Relaxed structures from a DFT study of N2O adsorbed on fluorinated monoclinic HfO2(-111), with 18.3 F per nm²

They can include metastable forms and reference structures, such as a clean host or a free molecule. Learned potentials proposed many of the starting structures, and made any amorphous part.

A slab (F48Hf36N2O49), relaxed in r2SCAN+rVV10 with the first 48 atoms held:
135
Lattice="11.8704 0 0 -4.9449 11.0328 0 0 0 28" pbc="T T F"
F 9.338 1.95 5.002
F 3.736 5.632 5
F -1.868 9.308 5
F 6.496 1.331 5.55
F 0.893 5.012 5.549
F 7.156 8.689 5.55
F 2.478 2.905 5.79
F 8.741 6.584 5.793
F 3.136 10.257 5.793
F -0.059 2.375 5.91
F 6.208 6.051 5.912
F 0.603 9.726 5.913
F 7.902 3.656 6.112
F 2.297 7.333 6.113
F -3.308 11.009 6.113
F 10.588 0.273 6.436
F 4.982 3.952 6.436
F -0.624 7.63 6.437
O 4.238 0.622 6.831
Hf 9.644 2.478 6.787
O -1.368 4.301 6.831
Hf 4.039 6.155 6.787
O 4.898 7.978 6.832
Hf -1.566 9.832 6.787
Hf 6.326 0.195 7.047
Hf 0.721 3.875 7.045
Hf 6.986 7.552 7.046
Hf 3.796 2.488 7.232
Hf -1.809 6.166 7.234
Hf 4.457 9.844 7.234
F 8.348 0.873 7.5
F 2.743 4.551 7.499
F -2.862 8.229 7.502
Hf 0.484 0.349 7.714
Hf 6.749 4.027 7.713
Hf 1.143 7.705 7.713
F 1.806 2.053 7.871
O 5.873 2.157 7.941
F 8.072 5.729 7.873
O 0.267 5.835 7.941
F 2.467 9.407 7.875
O 6.533 9.512 7.942
O -0.677 2.062 8.205
O 5.588 5.74 8.205
O -0.017 9.419 8.206
O 8.494 3.226 8.455
O 2.889 6.904 8.455
O -2.716 10.583 8.455
O 3.811 2.916 9.167
O -1.793 6.59 9.181
O 4.473 10.267 9.17
O 6.6 0.2 9.473
O 0.993 3.885 9.482
O 7.268 7.56 9.492
O 0.213 0.247 9.816
O 6.476 3.93 9.814
O 0.87 7.606 9.818
Hf 5.504 1.971 10.085
Hf -0.106 5.654 10.104
Hf 6.164 9.328 10.092
O 4.208 0.42 10.257
Hf -0.292 2.312 10.294
O -1.395 4.098 10.279
Hf 5.975 5.992 10.296
O 4.87 7.776 10.266
Hf 0.368 9.668 10.296
O 9.631 1.682 10.527
Hf 8.528 3.464 10.51
O 4.029 5.364 10.536
Hf 2.925 7.148 10.514
O -1.578 9.04 10.539
Hf -2.678 10.828 10.51
Hf 8.343 0.132 10.711
Hf 2.741 3.808 10.711
Hf -2.857 7.482 10.737
O 1.757 1.853 10.981
O 8.033 5.523 10.986
O 2.422 9.208 10.984
O 7.24 1.899 11.323
O 1.644 5.582 11.336
O -3.962 9.256 11.35
O 4.432 2.857 11.632
O 5.091 10.224 11.633
O -1.178 6.537 11.678
O 6.013 6.245 12.347
O 0.406 9.938 12.345
O -0.27 2.542 12.35
O 2.65 0.06 12.599
O 8.896 3.689 12.606
O 3.304 7.404 12.611
O 2.372 3.613 12.843
F 0.17 0.051 12.939
F 6.428 3.729 12.932
O -3.239 7.288 12.88
F 0.823 7.435 12.91
O 3.028 10.986 12.852
Hf 1.488 1.762 13.083
Hf 7.753 5.428 13.07
Hf 2.151 9.124 13.078
F 5.498 1.225 13.32
F -0.089 4.872 13.308
F 6.14 8.591 13.308
Hf 4.443 3.276 13.571
Hf -1.134 6.961 13.631
Hf 5.097 10.644 13.576
Hf 1.944 5.578 13.745
Hf -3.687 9.263 13.717
Hf 7.526 1.911 13.759
O 4.039 5.152 13.925
O -1.601 8.84 13.915
O 9.609 1.479 13.98
Hf -1.407 3.3 14.03
Hf 4.865 6.986 14.044
Hf -0.751 10.665 14.027
F -2.337 5.446 14.325
F 3.248 1.819 14.38
F 3.899 9.188 14.38
F 0.337 2.135 14.692
F 6.623 5.803 14.691
F 0.985 9.458 14.684
F 8.318 3.387 14.923
F 2.786 7.031 14.925
F -2.896 10.728 14.896
F 5.776 2.874 15.014
F 0.334 6.492 14.957
F 6.4 10.261 15.024
F 7.353 0.755 15.246
F 1.839 4.395 15.227
F 7.921 8.157 15.228
F 4.505 0.13 15.82
F -1.08 3.871 15.809
F 5.203 7.515 15.824
O -1.715 7.204 16.258
N -2.52 6.548 16.841
N 8.597 5.934 17.394

A slab (F48Hf36N2O49), relaxed in r2SCAN+rVV10 with the first 48 atoms held:
135
Lattice="11.8704 0 0 -4.9449 11.0328 0 0 0 28" pbc="T T F"
F 9.338 1.95 5.002
F 3.736 5.632 5
F -1.868 9.308 5
F 6.496 1.331 5.55
F 0.893 5.012 5.549
F 7.156 8.689 5.55
F 2.478 2.905 5.79
F 8.741 6.584 5.793
F 3.136 10.257 5.793
F -0.059 2.375 5.91
F 6.208 6.051 5.912
F 0.603 9.726 5.913
F 7.902 3.656 6.112
F 2.297 7.333 6.113
F -3.308 11.009 6.113
F 10.588 0.273 6.436
F 4.982 3.952 6.436
F -0.624 7.63 6.437
O 4.238 0.622 6.831
Hf 9.644 2.478 6.787
O -1.368 4.301 6.831
Hf 4.039 6.155 6.787
O 4.898 7.978 6.832
Hf -1.566 9.832 6.787
Hf 6.326 0.195 7.047
Hf 0.721 3.875 7.045
Hf 6.986 7.552 7.046
Hf 3.796 2.488 7.232
Hf -1.809 6.166 7.234
Hf 4.457 9.844 7.234
F 8.348 0.873 7.5
F 2.743 4.551 7.499
F -2.862 8.229 7.502
Hf 0.484 0.349 7.714
Hf 6.749 4.027 7.713
Hf 1.143 7.705 7.713
F 1.806 2.053 7.871
O 5.873 2.157 7.941
F 8.072 5.729 7.873
O 0.267 5.835 7.941
F 2.467 9.407 7.875
O 6.533 9.512 7.942
O -0.677 2.062 8.205
O 5.588 5.74 8.205
O -0.017 9.419 8.206
O 8.494 3.226 8.455
O 2.889 6.904 8.455
O -2.716 10.583 8.455
O 3.812 2.912 9.182
O -1.792 6.588 9.17
O 4.472 10.273 9.168
O 6.596 0.21 9.483
O 1.005 3.882 9.494
O 7.26 7.554 9.471
O 0.211 0.253 9.815
O 6.475 3.928 9.818
O 0.872 7.602 9.816
Hf 5.497 1.978 10.107
Hf -0.101 5.65 10.093
Hf 6.163 9.325 10.085
O 4.209 0.421 10.284
Hf -0.289 2.315 10.297
O -1.395 4.098 10.265
Hf 5.973 5.99 10.294
O 4.867 7.775 10.253
Hf 0.367 9.668 10.294
O 9.635 1.686 10.538
Hf 8.531 3.471 10.513
O 4.027 5.362 10.539
Hf 2.927 7.151 10.508
O -1.58 9.037 10.523
Hf -2.683 10.818 10.509
Hf 8.346 0.131 10.71
Hf 2.751 3.803 10.741
Hf -2.866 7.486 10.71
O 1.77 1.844 10.989
O 8.028 5.53 10.982
O 2.415 9.21 10.979
O 7.25 1.906 11.337
O -3.973 9.253 11.321
O 1.645 5.577 11.353
O -1.173 6.547 11.633
O 5.091 10.21 11.631
O 4.429 2.861 11.686
O -0.249 2.574 12.346
O 6.014 6.268 12.342
O 0.388 9.894 12.35
O 8.906 3.727 12.612
O 3.312 7.422 12.594
O -2.325 11.026 12.605
O -3.236 7.311 12.85
O 3.033 10.968 12.841
F 0.158 0.055 12.929
O 2.366 3.608 12.89
F 6.426 3.761 12.915
F 0.831 7.405 12.944
Hf 1.488 1.747 13.071
Hf 7.755 5.45 13.076
Hf 2.147 9.118 13.082
F 5.527 1.191 13.308
F -0.127 4.92 13.314
F 6.159 8.585 13.32
Hf 4.473 3.289 13.644
Hf -1.171 6.971 13.579
Hf 5.101 10.632 13.57
Hf 7.555 1.902 13.739
Hf 1.92 5.587 13.711
Hf -3.681 9.274 13.748
O 9.65 1.478 13.916
O 4.004 5.172 13.894
Hf -1.398 3.312 14.045
Hf 4.854 6.995 14.021
O -1.601 8.839 13.983
Hf -0.745 10.658 14.028
F 3.282 1.742 14.292
F -2.37 5.512 14.379
F 3.909 9.172 14.381
F 0.36 2.131 14.691
F 6.588 5.782 14.682
F 1 9.5 14.693
F 8.399 3.35 14.927
F 2.706 7.055 14.89
F -2.9 10.748 14.923
F 5.957 2.804 14.958
F 0.117 6.6 15.035
F 6.429 10.236 15.015
F 7.462 0.716 15.223
F 1.65 4.502 15.233
F 8.011 8.119 15.239
F 4.52 0.193 15.814
F -1.062 3.838 15.826
F 5.155 7.471 15.823
N 3.847 3.464 16.226
N 3.448 2.911 17.122
O 3.034 2.361 18.062

A slab (F48Hf36N2O49), relaxed in r2SCAN+rVV10 with the first 48 atoms held:
135
Lattice="11.8704 0 0 -4.9449 11.0328 0 0 0 28" pbc="T T F"
F 9.338 1.95 5.002
F 3.736 5.632 5
F -1.868 9.308 5
F 6.496 1.331 5.55
F 0.893 5.012 5.549
F 7.156 8.689 5.55
F 2.478 2.905 5.79
F 8.741 6.584 5.793
F 3.136 10.257 5.793
F -0.059 2.375 5.91
F 6.208 6.051 5.912
F 0.603 9.726 5.913
F 7.902 3.656 6.112
F 2.297 7.333 6.113
F -3.308 11.009 6.113
F 10.588 0.273 6.436
F 4.982 3.952 6.436
F -0.624 7.63 6.437
O 4.238 0.622 6.831
Hf 9.644 2.478 6.787
O -1.368 4.301 6.831
Hf 4.039 6.155 6.787
O 4.898 7.978 6.832
Hf -1.566 9.832 6.787
Hf 6.326 0.195 7.047
Hf 0.721 3.875 7.045
Hf 6.986 7.552 7.046
Hf 3.796 2.488 7.232
Hf -1.809 6.166 7.234
Hf 4.457 9.844 7.234
F 8.348 0.873 7.5
F 2.743 4.551 7.499
F -2.862 8.229 7.502
Hf 0.484 0.349 7.714
Hf 6.749 4.027 7.713
Hf 1.143 7.705 7.713
F 1.806 2.053 7.871
O 5.873 2.157 7.941
F 8.072 5.729 7.873
O 0.267 5.835 7.941
F 2.467 9.407 7.875
O 6.533 9.512 7.942
O -0.677 2.062 8.205
O 5.588 5.74 8.205
O -0.017 9.419 8.206
O 8.494 3.226 8.455
O 2.889 6.904 8.455
O -2.716 10.583 8.455
O 3.811 2.913 9.173
O -1.794 6.588 9.173
O 4.472 10.271 9.171
O 6.599 0.205 9.476
O 0.998 3.88 9.484
O 7.262 7.556 9.479
O 0.21 0.249 9.816
O 6.476 3.929 9.816
O 0.871 7.604 9.816
Hf 5.503 1.972 10.089
Hf -0.101 5.65 10.091
Hf 6.163 9.327 10.089
O 4.21 0.419 10.272
Hf -0.292 2.31 10.299
O -1.393 4.096 10.272
Hf 5.973 5.989 10.297
O 4.87 7.774 10.259
Hf 0.366 9.667 10.295
O 9.631 1.684 10.535
Hf 8.53 3.469 10.513
O 4.026 5.362 10.537
Hf 2.926 7.15 10.512
O -1.581 9.037 10.532
Hf -2.682 10.823 10.513
Hf 8.343 0.131 10.712
Hf 2.739 3.806 10.721
Hf -2.868 7.485 10.717
O 1.76 1.845 10.988
O 8.028 5.526 10.989
O 2.414 9.213 10.979
O 7.243 1.903 11.332
O 1.643 5.58 11.341
O -3.968 9.255 11.334
O 4.428 2.858 11.647
O -1.17 6.543 11.64
O 5.089 10.216 11.638
O 6.015 6.251 12.348
O -0.266 2.543 12.354
O 0.389 9.899 12.352
O 2.648 0.038 12.609
O 8.912 3.722 12.609
O 3.319 7.438 12.596
F 0.167 0.041 12.942
O 2.355 3.603 12.856
F 6.43 3.735 12.929
O -3.235 7.298 12.858
F 0.836 7.402 12.946
O 3.026 10.976 12.852
Hf 1.487 1.748 13.089
Hf 7.756 5.435 13.086
Hf 2.148 9.121 13.08
F 5.496 1.204 13.308
F -0.116 4.887 13.31
F 6.151 8.574 13.319
Hf 4.443 3.282 13.581
Hf -1.158 6.96 13.578
Hf 5.1 10.635 13.577
Hf 1.912 5.564 13.749
Hf 7.52 1.899 13.758
Hf -3.691 9.252 13.763
O 3.998 5.163 13.854
O 9.61 1.471 13.966
Hf -1.411 3.296 14.038
Hf 4.847 6.982 14.023
O -1.602 8.826 13.979
Hf -0.751 10.652 14.037
F 3.253 1.82 14.38
F -2.358 5.506 14.379
F 3.904 9.184 14.389
F 0.334 2.116 14.695
F 6.582 5.767 14.689
F 0.998 9.476 14.692
F 8.325 3.381 14.912
F 2.733 7.032 14.903
F -2.898 10.739 14.911
F 5.818 2.835 14.992
F 0.172 6.531 15.014
F 6.429 10.219 15.018
F 7.371 0.74 15.246
F 1.766 4.416 15.24
F 8.004 8.098 15.25
F 4.515 0.152 15.819
F -1.087 3.833 15.816
F 5.179 7.482 15.816
O 4.377 4.578 16.614
N 5.423 4.6 17.174
N 6.413 4.622 17.7

A slab (F48Hf36N2O49), relaxed in r2SCAN+rVV10 with the first 48 atoms held:
135
Lattice="11.8704 0 0 -4.9449 11.0328 0 0 0 28" pbc="T T F"
F 9.338 1.95 5.002
F 3.736 5.632 5
F -1.868 9.308 5
F 6.496 1.331 5.55
F 0.893 5.012 5.549
F 7.156 8.689 5.55
F 2.478 2.905 5.79
F 8.741 6.584 5.793
F 3.136 10.257 5.793
F -0.059 2.375 5.91
F 6.208 6.051 5.912
F 0.603 9.726 5.913
F 7.902 3.656 6.112
F 2.297 7.333 6.113
F -3.308 11.009 6.113
F 10.588 0.273 6.436
F 4.982 3.952 6.436
F -0.624 7.63 6.437
O 4.238 0.622 6.831
Hf 9.644 2.478 6.787
O -1.368 4.301 6.831
Hf 4.039 6.155 6.787
O 4.898 7.978 6.832
Hf -1.566 9.832 6.787
Hf 6.326 0.195 7.047
Hf 0.721 3.875 7.045
Hf 6.986 7.552 7.046
Hf 3.796 2.488 7.232
Hf -1.809 6.166 7.234
Hf 4.457 9.844 7.234
F 8.348 0.873 7.5
F 2.743 4.551 7.499
F -2.862 8.229 7.502
Hf 0.484 0.349 7.714
Hf 6.749 4.027 7.713
Hf 1.143 7.705 7.713
F 1.806 2.053 7.871
O 5.873 2.157 7.941
F 8.072 5.729 7.873
O 0.267 5.835 7.941
F 2.467 9.407 7.875
O 6.533 9.512 7.942
O -0.677 2.062 8.205
O 5.588 5.74 8.205
O -0.017 9.419 8.206
O 8.494 3.226 8.455
O 2.889 6.904 8.455
O -2.716 10.583 8.455
O 3.812 2.911 9.168
O -1.794 6.594 9.169
O 4.473 10.268 9.181
O 6.607 0.204 9.491
O 0.995 3.877 9.472
O 7.258 7.563 9.482
O 0.21 0.25 9.818
O 6.477 3.926 9.815
O 0.871 7.608 9.814
Hf 5.504 1.972 10.091
Hf -0.101 5.648 10.085
Hf 6.159 9.332 10.103
O 4.21 0.421 10.267
Hf -0.293 2.312 10.294
O -1.397 4.097 10.255
Hf 5.973 5.99 10.295
O 4.87 7.776 10.281
Hf 0.371 9.668 10.299
O 9.632 1.685 10.539
Hf 8.531 3.473 10.51
O 4.025 5.361 10.527
Hf 2.922 7.143 10.511
O -1.576 9.041 10.537
Hf -2.679 10.826 10.513
Hf 8.351 0.128 10.736
Hf 2.738 3.809 10.71
Hf -2.865 7.485 10.711
O 1.761 1.853 10.984
O 8.021 5.531 10.981
O 2.428 9.2 10.991
O 7.248 1.901 11.347
O 1.634 5.577 11.323
O -3.961 9.26 11.337
O 4.431 2.87 11.631
O -1.173 6.533 11.632
O 5.09 10.219 11.676
O -0.256 2.579 12.346
O 0.409 9.924 12.349
O 5.995 6.221 12.351
O 2.642 0.049 12.611
O 8.922 3.745 12.595
O 3.29 7.367 12.608
O -3.233 7.29 12.843
F 0.163 0.075 12.92
O 2.368 3.631 12.851
F 6.435 3.728 12.938
F 0.824 7.407 12.932
O 3.027 10.965 12.879
Hf 1.49 1.768 13.078
Hf 7.753 5.438 13.085
Hf 2.149 9.106 13.08
F 5.475 1.235 13.306
F -0.106 4.902 13.32
F 6.177 8.553 13.304
Hf 4.436 3.29 13.574
Hf -1.162 6.954 13.57
Hf 5.123 10.642 13.626
Hf 7.516 1.904 13.728
Hf -3.662 9.255 13.737
Hf 1.923 5.59 13.755
O 9.604 1.487 13.918
O -1.571 8.83 13.925
Hf -1.414 3.31 14.023
O 4.006 5.158 13.979
Hf 4.859 6.98 14.028
Hf -0.741 10.663 14.044
F 3.934 9.125 14.325
F 3.237 1.835 14.379
F -2.355 5.499 14.382
F 0.325 2.102 14.685
F 6.603 5.813 14.693
F 1.005 9.475 14.691
F 8.308 3.383 14.89
F 2.715 7.064 14.923
F -2.83 10.71 14.922
F 5.741 2.902 15.022
F 0.17 6.552 15.014
F 6.588 10.164 14.965
F 7.264 0.793 15.226
F 1.748 4.435 15.244
F 8.096 8.079 15.226
F 4.533 0.16 15.824
F -1.108 3.797 15.821
F 5.196 7.553 15.807
O 4.524 10.925 16.282
N 5.137 10.356 17.132
N 5.701 9.835 17.946
